Relaxed crystal structures

Ba2Gd2Co4O11 (Pmmm), relaxed in r2SCAN:
{"group": "Pmmm", "cell": {"a": 3.842, "b": 7.496, "c": 7.899}, "sites": [["Ba", "2q", 0, 0, 0.2554], ["Gd", "2r", 0, 0.5, 0.2313], ["Co", "2o", 0.5, 0.2514, 0], ["Co", "2p", 0.5, 0.2621, 0.5], ["O", "1b", 0.5, 0, 0], ["O", "1d", 0.5, 0, 0.5], ["O", "1f", 0.5, 0.5, 0], ["O", "2m", 0, 0.2697, 0], ["O", "2n", 0, 0.3095, 0.5], ["O", "4v", 0.5, 0.2986, 0.2687]]}

CoAg8O (P4/nmm), relaxed in r2SCAN:
{"group": "P4/nmm", "origin": 2, "cell": {"a": 2.881, "c": 38.121}, "sites": [["Co", "2c", 0.25, 0.25, 0.969], ["O", "2c", 0.25, 0.25, 0.0256], ["Ag", "2c", 0.25, 0.25, 0.0919], ["Ag", "2c", 0.25, 0.25, 0.2001], ["Ag", "2c", 0.25, 0.25, 0.3093], ["Ag", "2c", 0.25, 0.25, 0.4183], ["Ag", "2c", 0.25, 0.25, 0.5272], ["Ag", "2c", 0.25, 0.25, 0.6362], ["Ag", "2c", 0.25, 0.25, 0.7453], ["Ag", "2c", 0.25, 0.25, 0.8546]]}

CoTl8O (P4/nmm), relaxed in r2SCAN:
{"group": "P4/nmm", "origin": 2, "cell": {"a": 3.875, "c": 35.719}, "sites": [["Co", "2a", 0.75, 0.25, 0], ["O", "2c", 0.25, 0.25, 0.0114], ["Tl", "2c", 0.25, 0.25, 0.1399], ["Tl", "2c", 0.25, 0.25, 0.249], ["Tl", "2c", 0.25, 0.25, 0.3623], ["Tl", "2c", 0.25, 0.25, 0.4718], ["Tl", "2c", 0.25, 0.25, 0.5845], ["Tl", "2c", 0.25, 0.25, 0.6938], ["Tl", "2c", 0.25, 0.25, 0.8063], ["Tl", "2c", 0.25, 0.25, 0.913]]}

CoTl8O (C2/m), relaxed in r2SCAN:
{"group": "C2/m", "cell": {"a": 5.897, "b": 3.483, "c": 50.398, "beta": 93.12}, "sites": [["Co", "4i", 0.1756, 0, 0.0212], ["Tl", "4i", 0.1537, 0, 0.1317], ["Tl", "4i", 0.2138, 0, 0.2448], ["Tl", "4i", 0.267, 0, 0.3581], ["Tl", "4i", 0.319, 0, 0.4717], ["Tl", "4i", 0.3609, 0, 0.585], ["Tl", "4i", 0.4123, 0, 0.6988], ["Tl", "4i", 0.4732, 0, 0.8119], ["Tl", "4i", 0.4976, 0, 0.9264], ["O", "4i", 0.16, 0, 0.9793]]}
